Relaxed structures from a DFT study of N on Se's site in free-standing monolayer InSe

They can include metastable forms and reference structures, such as a clean host or a free molecule. Learned potentials proposed many of the starting structures, and made any amorphous part.

A slab (In72NSe71, net moment 1 μB), relaxed in HSE06:
144
Lattice="24.2335 0 0 -12.1167 20.9868 0 0 0 21" pbc="T T F"
Se 0 2.332 7.757
Se 4.05 2.329 7.87
Se 8.079 2.335 7.923
Se 12.117 2.335 7.934
Se 16.155 2.335 7.923
Se 20.184 2.329 7.87
Se -2.022 5.841 7.87
Se 2.022 5.841 7.87
Se 6.062 5.831 7.914
Se 10.098 5.831 7.937
Se 14.136 5.831 7.937
Se 18.172 5.832 7.914
Se -4.042 9.327 7.923
Se 0 9.341 7.892
Se 4.042 9.326 7.923
Se 8.079 9.328 7.937
Se 12.117 9.327 7.943
Se 16.154 9.328 7.937
Se -6.061 12.824 7.934
Se -2.021 12.829 7.92
Se 2.021 12.829 7.92
Se 6.062 12.824 7.934
Se 10.098 12.824 7.937
Se 14.136 12.824 7.937
Se -8.08 16.321 7.923
Se -4.037 16.32 7.921
Se 0 16.323 7.925
Se 4.037 16.32 7.92
Se 8.08 16.321 7.923
Se 12.117 16.319 7.914
Se -10.089 19.813 7.871
Se -6.046 19.814 7.893
Se -2.016 19.821 7.921
Se 2.016 19.821 7.92
Se 6.046 19.814 7.892
Se 10.09 19.813 7.87
In 0 0.034 9.075
In -1.99 3.481 9.073
In 1.99 3.481 9.074
In 0 7 9.127
In -8.074 20.984 9.128
In 8.074 20.984 9.127
In 12.117 -0.001 9.179
In 6.045 3.496 9.16
In 10.094 3.497 9.187
In 14.14 3.497 9.187
In 18.189 3.496 9.16
In -4.03 6.985 9.159
In 4.03 6.985 9.16
In 8.073 6.993 9.184
In 12.117 6.994 9.194
In 16.161 6.993 9.184
In -6.056 10.491 9.186
In -2.016 10.493 9.165
In 2.016 10.493 9.165
In 6.056 10.491 9.186
In 10.096 10.494 9.193
In 14.138 10.494 9.194
In -8.079 13.995 9.187
In -4.038 13.992 9.179
In 0 13.99 9.175
In 4.038 13.992 9.178
In 8.079 13.995 9.186
In 12.117 13.997 9.184
In -10.102 17.502 9.16
In -6.057 17.493 9.165
In -2.02 17.49 9.176
In 2.021 17.49 9.175
In 6.057 17.492 9.165
In 10.102 17.502 9.16
In -4.041 20.984 9.166
In 4.042 20.984 9.165
In 4.031 0.005 11.925
In 20.203 0.005 11.925
In 0 0.219 11.89
In -1.83 3.388 11.888
In 1.83 3.388 11.888
In 0.001 6.985 11.925
In 8.066 0.001 11.965
In 12.117 0.001 11.977
In 16.168 0.001 11.964
In 5.994 3.493 11.959
In 10.08 3.495 11.986
In 14.154 3.495 11.986
In 18.239 3.493 11.959
In -4.003 6.942 11.959
In 4.002 6.942 11.959
In 8.064 6.987 11.984
In 12.117 6.992 11.993
In 16.17 6.987 11.984
In -6.047 10.48 11.986
In -2.014 10.482 11.964
In 2.014 10.482 11.964
In 6.047 10.48 11.986
In 10.094 10.495 11.993
In 14.14 10.495 11.993
In -8.084 14.008 11.986
In -4.039 13.991 11.977
In 0 13.987 11.975
In 4.04 13.991 11.977
In 8.084 14.008 11.986
In 12.117 14.008 11.984
In -10.125 17.547 11.959
In -6.065 17.499 11.965
In -2.023 17.491 11.975
In 2.023 17.491 11.975
In 6.065 17.499 11.964
In 10.125 17.547 11.959
N 0 2.332 12.364
Se 3.921 2.336 13.158
Se 8.031 2.335 13.212
Se 12.117 2.334 13.23
Se 16.203 2.334 13.212
Se 20.312 2.336 13.158
Se -1.964 5.726 13.157
Se 1.965 5.726 13.158
Se 6.033 5.815 13.224
Se 10.088 5.827 13.239
Se 14.146 5.827 13.239
Se 18.201 5.815 13.224
Se -4.018 9.285 13.212
Se 0 9.3 13.211
Se 4.018 9.286 13.212
Se 8.071 9.321 13.239
Se 12.117 9.327 13.243
Se 16.163 9.32 13.239
Se -6.06 12.824 13.229
Se -2.02 12.814 13.225
Se 2.02 12.814 13.225
Se 6.06 12.824 13.229
Se 10.1 12.835 13.239
Se 14.134 12.835 13.239
Se -4.049 16.328 13.225
Se 0 16.323 13.225
Se 4.049 16.328 13.224
Se -8.104 16.362 13.213
Se 8.104 16.362 13.212
Se 12.117 16.352 13.224
Se -6.082 19.834 13.212
Se -2.029 19.827 13.225
Se 2.029 19.827 13.225
Se 6.082 19.834 13.211
Se -10.16 19.92 13.158
Se 10.159 19.92 13.158

A slab (In72NSe71, net moment 1 μB), relaxed in HSE06:
144
Lattice="24.2335 0 0 -12.1167 20.9868 0 0 0 21" pbc="T T F"
In -0.001 0.056 7.412
Se 0 2.648 7.897
Se -9.896 19.72 8.08
Se 9.897 19.721 8.08
Se 4.069 2.348 8.157
Se 20.165 2.348 8.157
Se 6.069 5.846 8.246
Se 18.165 5.846 8.245
Se -2.044 5.878 8.181
Se 2.044 5.878 8.181
Se -4.048 9.347 8.25
Se 4.048 9.347 8.25
Se 0 9.359 8.217
Se 12.117 16.297 8.218
Se -6.011 19.825 8.227
Se 6.011 19.825 8.227
Se 8.092 2.342 8.256
Se 12.117 2.34 8.275
Se 16.142 2.342 8.256
Se 10.102 5.837 8.276
Se 14.132 5.837 8.276
Se 8.079 9.332 8.278
Se 12.117 9.327 8.283
Se 16.154 9.332 8.277
Se -6.056 12.821 8.266
Se -2.02 12.837 8.253
Se 2.02 12.837 8.253
Se 6.056 12.821 8.266
Se 10.094 12.816 8.274
Se 14.139 12.816 8.274
Se -8.068 16.297 8.259
Se -4.029 16.322 8.25
Se 0 16.327 8.26
Se 4.03 16.321 8.251
Se 8.068 16.297 8.26
Se -2.003 19.823 8.252
Se 2.003 19.823 8.252
In 4.07 0.039 9.426
In 20.164 0.039 9.426
In -2.021 3.51 9.4
In 2.021 3.51 9.4
In 0 7.004 9.436
In 10.11 17.489 9.45
In 14.124 17.489 9.45
In 8.101 0.006 9.501
In 12.117 0.004 9.521
In 16.133 0.006 9.501
In 6.052 3.507 9.478
In 10.098 3.506 9.528
In 14.136 3.506 9.528
In 18.182 3.507 9.478
In -4.032 7.007 9.489
In 4.032 7.007 9.489
In 8.075 6.997 9.524
In 12.117 6.996 9.538
In 16.158 6.997 9.524
In -6.053 10.494 9.527
In -2.015 10.498 9.496
In 2.015 10.498 9.496
In 6.053 10.494 9.527
In 10.096 10.487 9.536
In 14.138 10.487 9.535
In -8.068 13.978 9.524
In -4.036 13.994 9.513
In 0 13.994 9.511
In 4.036 13.994 9.513
In 8.068 13.978 9.524
In 12.117 13.978 9.513
In -6.05 17.499 9.484
In -2.017 17.495 9.51
In 2.018 17.495 9.51
In 6.05 17.499 9.484
In 4.064 0.048 12.224
In 20.17 0.047 12.224
In -1.783 3.344 12.194
In 1.784 3.344 12.193
In 0 6.977 12.236
In 10.141 17.496 12.249
In 14.093 17.496 12.249
In 8.082 0.01 12.298
In 12.117 0.004 12.32
In 16.152 0.01 12.298
In 5.99 3.499 12.281
In 10.081 3.501 12.327
In 14.153 3.501 12.327
In 18.243 3.499 12.281
In -3.99 6.941 12.286
In 3.99 6.941 12.286
In 8.06 6.986 12.323
In 12.117 6.991 12.337
In 16.173 6.987 12.323
In -6.04 10.477 12.327
In -2.012 10.481 12.295
In 2.012 10.481 12.295
In 6.04 10.477 12.327
In 10.091 10.486 12.335
In 14.142 10.486 12.335
In -8.076 13.991 12.321
In -4.037 13.991 12.312
In 0 13.988 12.31
In 4.038 13.991 12.312
In 8.077 13.991 12.321
In 12.117 13.982 12.314
In -6.058 17.502 12.28
In -2.022 17.496 12.311
In 2.023 17.496 12.311
In 6.059 17.502 12.28
N 0 2.353 12.771
In 0 0.376 13.07
Se 3.917 2.342 13.48
Se 8.026 2.342 13.544
Se 16.207 2.342 13.544
Se 20.317 2.341 13.48
Se -1.96 5.713 13.461
Se 1.961 5.713 13.46
Se -4.013 9.285 13.548
Se 0 9.295 13.534
Se 4.013 9.285 13.548
Se -8.109 16.366 13.521
Se 8.109 16.366 13.521
Se -6.082 19.84 13.523
Se 6.082 19.839 13.523
Se -10.068 19.86 13.529
Se 10.068 19.86 13.529
Se 12.117 2.337 13.571
Se 6.027 5.815 13.552
Se 10.086 5.83 13.583
Se 14.147 5.83 13.583
Se 18.207 5.815 13.552
Se 8.067 9.32 13.58
Se 12.117 9.327 13.588
Se 16.167 9.32 13.58
Se -6.055 12.825 13.572
Se -2.019 12.816 13.558
Se 2.02 12.816 13.558
Se 6.055 12.825 13.572
Se 10.098 12.831 13.578
Se 14.135 12.832 13.578
Se -4.053 16.333 13.555
Se 0 16.326 13.56
Se 4.054 16.333 13.555
Se 12.117 16.338 13.554
Se -2.027 19.828 13.569
Se 2.027 19.828 13.569

A slab (In72NSe71, charge -1), relaxed in HSE06:
144
Lattice="24.2335 0 0 -12.1167 20.9868 0 0 0 21" pbc="T T F"
Se 0 2.332 7.791
Se 4.034 2.33 7.847
Se 20.199 2.33 7.847
Se -2.016 5.827 7.846
Se 2.016 5.826 7.847
Se -10.098 19.825 7.847
Se 10.098 19.825 7.847
Se 8.075 2.335 7.899
Se 12.117 2.335 7.907
Se 16.159 2.335 7.899
Se 6.054 5.827 7.894
Se 10.096 5.83 7.908
Se 14.137 5.83 7.908
Se 18.18 5.827 7.894
Se -4.04 9.324 7.899
Se 0 9.334 7.877
Se 4.04 9.323 7.899
Se 8.078 9.326 7.908
Se 12.117 9.327 7.913
Se 16.156 9.327 7.908
Se -6.061 12.824 7.907
Se -2.02 12.828 7.896
Se 2.021 12.828 7.897
Se 6.061 12.824 7.908
Se 10.098 12.826 7.909
Se 14.135 12.826 7.909
Se -8.082 16.324 7.899
Se -4.037 16.321 7.896
Se 0 16.323 7.903
Se 4.037 16.321 7.897
Se 8.082 16.324 7.9
Se 12.117 16.328 7.895
Se -6.053 19.818 7.877
Se -2.017 19.82 7.897
Se 2.017 19.82 7.897
Se 6.053 19.818 7.878
In 0 0.035 9.146
In 4.022 0.009 9.114
In 8.069 -0.002 9.142
In 16.165 -0.001 9.143
In 20.212 0.01 9.114
In -1.989 3.48 9.146
In 1.988 3.48 9.145
In 6.02 3.481 9.136
In 18.213 3.482 9.136
In -4.006 6.971 9.136
In 0 6.976 9.113
In 4.006 6.971 9.136
In -2.013 10.486 9.142
In 2.014 10.486 9.142
In -10.102 17.53 9.136
In -6.061 17.498 9.142
In 6.062 17.498 9.143
In 10.102 17.53 9.137
In 12.117 -0.001 9.153
In 10.089 3.494 9.158
In 14.145 3.494 9.158
In 8.063 6.987 9.155
In 12.117 6.992 9.162
In 16.17 6.987 9.155
In -6.051 10.488 9.158
In 6.051 10.488 9.158
In 10.094 10.495 9.162
In 14.14 10.495 9.162
In -8.079 14.001 9.158
In -4.038 13.992 9.152
In 0 13.988 9.152
In 4.038 13.992 9.153
In 8.079 14.001 9.159
In 12.117 14.008 9.155
In -2.022 17.491 9.152
In 2.023 17.491 9.152
In 4.013 0.015 11.918
In 8.061 0.002 11.94
In 16.173 0.002 11.941
In 20.222 0.016 11.919
In 5.964 3.478 11.936
In 18.269 3.479 11.936
In -3.975 6.924 11.936
In 3.975 6.924 11.936
In 0 6.965 11.918
In -2.013 10.478 11.94
In 2.013 10.478 11.94
In -6.069 17.502 11.94
In 6.069 17.503 11.941
In -10.127 17.58 11.936
In 10.128 17.58 11.936
In 12.117 0 11.951
In 0.001 0.334 11.955
In -1.73 3.332 11.954
In 1.728 3.33 11.954
In 10.075 3.491 11.957
In 14.159 3.492 11.957
In 8.053 6.981 11.953
In 12.116 6.989 11.961
In 16.18 6.981 11.953
In -6.042 10.477 11.956
In 6.042 10.477 11.957
In 10.091 10.496 11.961
In 14.142 10.496 11.961
In -8.084 14.014 11.957
In -4.039 13.991 11.951
In 0 13.985 11.951
In 4.039 13.991 11.951
In 8.084 14.014 11.957
In 12.117 14.019 11.953
In -2.025 17.492 11.951
In 2.025 17.492 11.952
N -0.002 2.331 12.602
Se 3.933 2.33 13.163
Se 8.031 2.337 13.182
Se 12.117 2.335 13.199
Se 16.202 2.337 13.182
Se 20.3 2.331 13.164
Se -1.966 5.741 13.164
Se 1.965 5.739 13.163
Se 6.03 5.813 13.19
Se 10.087 5.827 13.206
Se 14.146 5.828 13.206
Se 18.204 5.814 13.19
Se -4.02 9.285 13.182
Se 0 9.307 13.185
Se 4.02 9.285 13.182
Se 8.071 9.319 13.206
Se 12.117 9.327 13.209
Se 16.163 9.32 13.206
Se -6.061 12.824 13.199
Se -2.021 12.816 13.198
Se 2.021 12.816 13.199
Se 6.061 12.824 13.199
Se 10.101 12.835 13.206
Se 14.133 12.835 13.206
Se -4.048 16.326 13.198
Se 0 16.323 13.2
Se 4.048 16.327 13.199
Se -8.105 16.36 13.182
Se 8.105 16.361 13.183
Se 12.117 16.356 13.191
Se -6.076 19.831 13.186
Se -2.027 19.827 13.199
Se 2.027 19.827 13.199
Se 6.077 19.831 13.186
Se -10.147 19.912 13.165
Se 10.149 19.913 13.164

A slab (In72NSe71, charge +2, net moment 1 μB), relaxed in r2SCAN+rVV10:
144
Lattice="24.0428 0 0 -12.0214 20.8217 0 0 0 21" pbc="T T F"
Se 0 2.512 7.696
Se 4.053 2.307 7.809
Se 19.991 2.306 7.811
Se 8.022 2.308 7.902
Se 12.022 2.309 7.925
Se 16.022 2.308 7.906
Se -2.027 5.801 7.908
Se 2.028 5.801 7.906
Se 6.031 5.785 7.875
Se 10.02 5.782 7.925
Se 14.023 5.782 7.926
Se 18.013 5.785 7.876
Se -4.023 9.271 7.893
Se 0.001 9.292 7.91
Se 4.023 9.271 7.895
Se 8.017 9.254 7.917
Se 12.021 9.252 7.933
Se 16.025 9.253 7.916
Se -6.014 12.726 7.914
Se -2.008 12.744 7.894
Se 2.009 12.744 7.896
Se 6.014 12.726 7.919
Se 10.014 12.714 7.934
Se 14.028 12.713 7.93
Se -8.018 16.183 7.929
Se -4.009 16.192 7.904
Se 0.001 16.193 7.908
Se 4.011 16.193 7.911
Se 8.017 16.183 7.934
Se 12.021 16.157 7.893
Se -9.87 19.573 7.86
Se -5.989 19.65 7.884
Se 5.988 19.649 7.89
Se 9.868 19.572 7.87
Se -1.996 19.654 7.898
Se 1.996 19.654 7.901
In -0.002 0.034 8.108
In 2.096 3.467 9.12
In 21.948 3.467 9.121
In 0.001 6.97 9.12
In 4.11 0.06 9.168
In 19.93 0.061 9.173
In 6.03 3.483 9.158
In 10.019 3.468 9.19
In 14.023 3.468 9.192
In 18.014 3.483 9.159
In 8.018 6.943 9.189
In 12.021 6.938 9.2
In 16.025 6.943 9.189
In 4.057 6.966 9.158
In 19.986 6.967 9.158
In -2.028 10.441 9.166
In 2.028 10.442 9.168
In 6.023 10.416 9.198
In 10.015 10.396 9.209
In 14.028 10.396 9.208
In 18.02 10.417 9.194
In 12.023 13.837 9.21
In -4.009 13.884 9.188
In 0 13.883 9.184
In 4.009 13.883 9.194
In 8.008 13.858 9.213
In 16.034 13.858 9.208
In 10.038 17.246 9.217
In -5.996 17.344 9.187
In -2.002 17.345 9.184
In 2.002 17.345 9.188
In 5.998 17.345 9.195
In 14.006 17.252 9.212
In -3.983 20.815 9.173
In -0.001 20.809 9.184
In 3.982 20.814 9.177
In 4.064 0.029 11.947
In -1.812 3.294 11.899
In 1.813 3.295 11.898
In 5.958 3.471 11.95
In 0.001 6.949 11.923
In 4.015 6.906 11.944
In 20.027 6.906 11.943
In 19.977 0.03 11.951
In 10.001 3.463 11.979
In 14.042 3.463 11.98
In 18.085 3.472 11.951
In 8.004 6.932 11.976
In 12.022 6.932 11.989
In 16.039 6.932 11.976
In -2.025 10.428 11.952
In 2.026 10.428 11.954
In 6.01 10.397 11.985
In 10.011 10.393 11.997
In 14.032 10.393 11.995
In 18.034 10.398 11.981
In 12.022 13.844 12.002
In -4.008 13.879 11.975
In 0 13.877 11.97
In 4.008 13.879 11.98
In 8.011 13.866 12.001
In 16.031 13.866 11.996
In -6.003 17.346 11.97
In -2.004 17.345 11.972
In 2.004 17.345 11.975
In 6.004 17.346 11.978
In 10.056 17.303 11.996
In 13.987 17.305 11.991
In -3.997 20.816 11.96
In 0 20.809 11.971
In 3.997 20.816 11.964
N 0.001 2.308 12.394
In 0.001 0.318 12.734
Se -1.962 5.668 13.088
Se 1.963 5.668 13.09
Se 3.902 2.317 13.203
Se 7.963 2.311 13.223
Se 12.021 2.307 13.233
Se 16.08 2.311 13.225
Se 20.141 2.318 13.205
Se 5.993 5.762 13.247
Se 10.007 5.775 13.247
Se 14.036 5.775 13.248
Se 18.05 5.763 13.248
Se -3.989 9.213 13.227
Se 0 9.247 13.18
Se 3.989 9.212 13.229
Se -2.004 12.719 13.25
Se -8.026 16.212 13.247
Se -0.001 16.189 13.247
Se -9.973 19.68 13.235
Se -6.013 19.667 13.24
Se -2.009 19.662 13.246
Se 2.007 19.662 13.249
Se 6.013 19.668 13.248
Se 9.974 19.681 13.234
Se 8.003 9.236 13.266
Se 12.022 9.244 13.264
Se 16.041 9.237 13.264
Se -6.003 12.714 13.26
Se 2.003 12.719 13.253
Se 6.003 12.713 13.265
Se 10.014 12.712 13.275
Se 14.031 12.712 13.273
Se -4.013 16.193 13.252
Se 4.012 16.193 13.257
Se 8.027 16.212 13.255
Se 12.023 16.171 13.304

A slab (In72NSe71, charge +2, net moment 1 μB), relaxed in rev-vdW-DF2:
144
Lattice="24.2958 0 0 -12.1479 21.0408 0 0 0 21" pbc="T T F"
Se -0.001 2.546 7.675
Se 4.095 2.34 7.801
Se 20.201 2.34 7.802
Se -9.969 19.786 7.827
Se 9.968 19.785 7.829
Se 8.105 2.34 7.891
Se 12.148 2.34 7.918
Se 16.191 2.34 7.892
Se 10.124 5.849 7.916
Se 14.172 5.849 7.916
Se -2.047 5.864 7.892
Se 2.046 5.864 7.89
Se 6.092 5.852 7.863
Se 18.203 5.852 7.863
Se -4.064 9.371 7.88
Se 0 9.391 7.893
Se 4.064 9.371 7.88
Se 8.1 9.357 7.898
Se 12.148 9.356 7.917
Se 16.196 9.357 7.898
Se -6.078 12.865 7.894
Se -2.029 12.88 7.877
Se 2.029 12.88 7.877
Se 6.078 12.865 7.894
Se 10.12 12.853 7.907
Se 14.176 12.853 7.907
Se 12.148 16.334 7.869
Se -8.103 16.363 7.908
Se -4.053 16.368 7.888
Se 0 16.368 7.891
Se 4.053 16.368 7.888
Se 8.103 16.363 7.908
Se -6.056 19.865 7.871
Se -2.019 19.867 7.887
Se 2.019 19.868 7.888
Se 6.056 19.865 7.872
In -0.001 0.041 8.108
In 2.111 3.508 9.131
In 22.185 3.508 9.132
In 0 7.044 9.124
In 8.119 -0.001 9.174
In 16.176 -0.001 9.175
In 4.146 0.067 9.169
In 20.149 0.067 9.17
In 6.092 3.527 9.161
In 10.122 3.51 9.194
In 14.174 3.51 9.194
In 18.204 3.527 9.162
In 4.092 7.041 9.159
In 8.098 7.025 9.189
In 12.148 7.02 9.199
In 16.198 7.025 9.189
In 20.203 7.041 9.159
In 6.084 10.532 9.191
In 10.118 10.514 9.201
In 14.178 10.514 9.202
In 18.211 10.533 9.192
In -2.046 10.553 9.164
In 2.047 10.553 9.164
In -4.052 14.034 9.184
In 0 14.033 9.179
In 4.052 14.034 9.184
In 8.093 14.012 9.2
In 12.148 13.989 9.197
In 16.202 14.012 9.2
In 10.145 17.444 9.203
In 14.151 17.446 9.202
In -6.062 17.534 9.184
In -2.024 17.53 9.182
In 2.024 17.53 9.182
In 6.062 17.534 9.185
In 0 21.032 9.185
In -1.829 3.333 11.934
In 1.83 3.333 11.933
In 0 7.022 11.948
In 4.101 0.036 11.971
In 8.106 0.001 11.983
In 16.19 0.001 11.984
In 20.195 0.036 11.972
In 6.023 3.515 11.974
In 10.104 3.506 12.005
In 14.192 3.506 12.005
In 18.274 3.515 11.975
In 4.051 6.98 11.967
In 8.084 7.014 11.998
In 12.148 7.013 12.011
In 16.212 7.014 11.998
In 20.244 6.98 11.968
In -6.071 10.514 12.001
In -2.044 10.54 11.973
In 2.044 10.54 11.973
In 6.071 10.514 12
In 10.114 10.511 12.011
In 14.182 10.511 12.011
In -8.096 14.02 12.009
In -4.051 14.029 11.992
In 0 14.027 11.987
In 4.051 14.029 11.993
In 8.096 14.02 12.01
In 12.148 13.998 12.011
In -6.068 17.535 11.988
In -2.026 17.531 11.992
In 2.026 17.531 11.992
In 6.068 17.535 11.989
In 10.163 17.504 12.005
In 14.133 17.504 12.005
In 0 21.033 11.994
N 0 2.333 12.419
In 0 0.328 12.76
Se -1.981 5.731 13.138
Se 1.981 5.731 13.138
Se 3.947 2.346 13.243
Se 20.35 2.346 13.245
Se 0 9.348 13.218
Se 8.047 2.34 13.263
Se 12.148 2.337 13.269
Se 16.249 2.34 13.263
Se 6.055 5.83 13.285
Se 10.11 5.844 13.281
Se 14.185 5.844 13.282
Se 18.241 5.83 13.286
Se -4.031 9.316 13.261
Se 4.031 9.315 13.261
Se 8.087 9.343 13.298
Se 16.209 9.344 13.298
Se 12.148 9.352 13.293
Se -6.068 12.856 13.292
Se -2.026 12.858 13.281
Se 2.026 12.858 13.282
Se 6.069 12.855 13.292
Se 10.12 12.855 13.3
Se 14.176 12.855 13.3
Se -8.114 16.391 13.276
Se -4.057 16.368 13.284
Se 0 16.364 13.279
Se 4.057 16.368 13.284
Se 8.114 16.391 13.277
Se 12.148 16.35 13.325
Se -10.075 19.894 13.284
Se -6.079 19.878 13.275
Se -2.031 19.872 13.28
Se 2.031 19.872 13.28
Se 6.079 19.878 13.276
Se 10.076 19.894 13.285

A slab (In72NSe71, charge +1), relaxed in rev-vdW-DF2:
144
Lattice="24.2958 0 0 -12.1479 21.0408 0 0 0 21" pbc="T T F"
Se 0 2.566 7.676
Se 4.08 2.355 7.804
Se 20.218 2.356 7.801
Se -2.036 5.879 7.813
Se 2.034 5.879 7.814
Se 0 9.378 7.847
Se -9.979 19.797 7.836
Se 9.977 19.797 7.838
Se 8.11 2.348 7.882
Se 12.148 2.347 7.889
Se 16.187 2.348 7.881
Se 6.082 5.861 7.873
Se 10.126 5.853 7.896
Se 14.169 5.854 7.895
Se 18.214 5.862 7.873
Se -4.057 9.368 7.878
Se 4.056 9.368 7.876
Se 8.101 9.359 7.897
Se 12.148 9.355 7.907
Se 16.196 9.359 7.899
Se -6.078 12.865 7.897
Se -2.028 12.873 7.877
Se 2.027 12.873 7.875
Se 6.078 12.864 7.894
Se 10.122 12.855 7.909
Se 14.175 12.855 7.91
Se 12.15 16.34 7.874
Se -8.106 16.369 7.913
Se -4.054 16.372 7.884
Se -0.001 16.372 7.881
Se 4.054 16.372 7.881
Se 8.106 16.368 7.907
Se -6.06 19.874 7.872
Se -2.018 19.875 7.874
Se 2.017 19.875 7.872
Se 6.06 19.876 7.868
In -0.001 0.074 8.131
In 2.104 3.567 9.142
In 22.192 3.569 9.141
In -0.001 7.033 9.119
In 8.122 0.01 9.166
In 12.148 0.008 9.172
In 16.173 0.01 9.163
In 4.14 0.087 9.167
In 20.154 0.089 9.166
In 6.087 3.527 9.153
In 10.13 3.517 9.185
In 14.167 3.518 9.184
In 18.21 3.527 9.151
In -4.045 7.028 9.154
In 4.045 7.028 9.153
In 8.101 7.02 9.184
In 12.148 7.015 9.195
In 16.194 7.02 9.184
In -6.072 10.523 9.189
In -2.021 10.531 9.159
In 2.021 10.531 9.158
In 6.072 10.523 9.187
In 10.121 10.509 9.2
In 14.175 10.509 9.201
In -8.092 14.013 9.2
In -4.045 14.033 9.179
In 0 14.033 9.17
In 4.045 14.032 9.176
In 8.091 14.014 9.197
In 12.149 13.993 9.199
In -6.06 17.543 9.181
In -2.022 17.54 9.172
In 2.022 17.54 9.17
In 6.061 17.543 9.177
In 10.146 17.456 9.204
In 14.15 17.459 9.208
In -1.818 3.38 11.932
In 1.818 3.38 11.933
In -0.001 7.008 11.927
In 8.109 0.012 11.974
In 12.148 0.008 11.98
In 16.186 0.011 11.971
In 4.093 0.052 11.97
In 20.202 0.053 11.968
In 6.019 3.516 11.967
In 10.112 3.513 11.993
In 14.184 3.514 11.992
In 18.278 3.516 11.965
In -4.002 6.962 11.964
In 4.003 6.963 11.963
In 8.087 7.009 11.992
In 12.148 7.009 12.004
In 16.208 7.008 11.992
In -6.058 10.502 11.998
In -2.018 10.514 11.966
In 2.018 10.514 11.965
In 6.058 10.502 11.995
In 10.117 10.506 12.008
In 14.179 10.506 12.009
In -8.095 14.021 12.009
In -4.044 14.026 11.987
In 0 14.025 11.978
In 4.045 14.026 11.984
In 8.094 14.021 12.006
In 12.149 14.002 12.011
In -6.065 17.542 11.985
In -2.024 17.539 11.981
In 2.024 17.54 11.979
In 6.066 17.542 11.98
In 10.162 17.517 12.006
In 14.133 17.52 12.01
N 0 2.361 12.443
In 0 0.362 12.752
Se 3.942 2.36 13.236
Se 20.354 2.36 13.236
Se -1.963 5.745 13.204
Se 1.963 5.746 13.203
Se 0.001 9.328 13.247
Se 8.054 2.348 13.255
Se 12.149 2.342 13.273
Se 16.243 2.347 13.252
Se 6.045 5.837 13.264
Se 10.113 5.845 13.287
Se 14.183 5.845 13.288
Se 18.25 5.836 13.262
Se -4.022 9.309 13.255
Se 4.023 9.31 13.254
Se 8.086 9.343 13.29
Se 12.148 9.348 13.297
Se 16.21 9.343 13.291
Se -2.022 12.85 13.267
Se 2.023 12.85 13.266
Se -6.065 12.854 13.284
Se 6.065 12.854 13.281
Se 10.119 12.856 13.296
Se 14.176 12.855 13.299
Se -8.112 16.395 13.272
Se -4.052 16.371 13.275
Se 0.001 16.367 13.266
Se 4.054 16.371 13.271
Se 8.112 16.395 13.27
Se 12.147 16.355 13.324
Se -10.081 19.905 13.283
Se -6.078 19.887 13.266
Se -2.027 19.88 13.271
Se 2.028 19.879 13.269
Se 6.077 19.886 13.262
Se 10.08 19.904 13.278
